Relaxed crystal structures

Pd2Au3In3 (P-62m), relaxed in r2SCAN+rVV10:
{"group": "P-62m", "cell": {"a": 7.203, "c": 3.224}, "sites": [["Pd", "2c", "1/3", "2/3", 0], ["Au", "3f", 0.2261, 0, 0], ["In", "3g", 0.6044, 0, 0.5]]}

Pd2Au3In3 (P4/mmm), relaxed in r2SCAN+rVV10:
{"group": "P4/mmm", "cell": {"a": 3.369, "c": 12.482}, "sites": [["In", "1a", 0, 0, 0], ["Pd", "2h", 0.5, 0.5, 0.1229], ["In", "2g", 0, 0, 0.2483], ["Au", "2h", 0.5, 0.5, 0.3725], ["Au", "1b", 0, 0, 0.5]]}
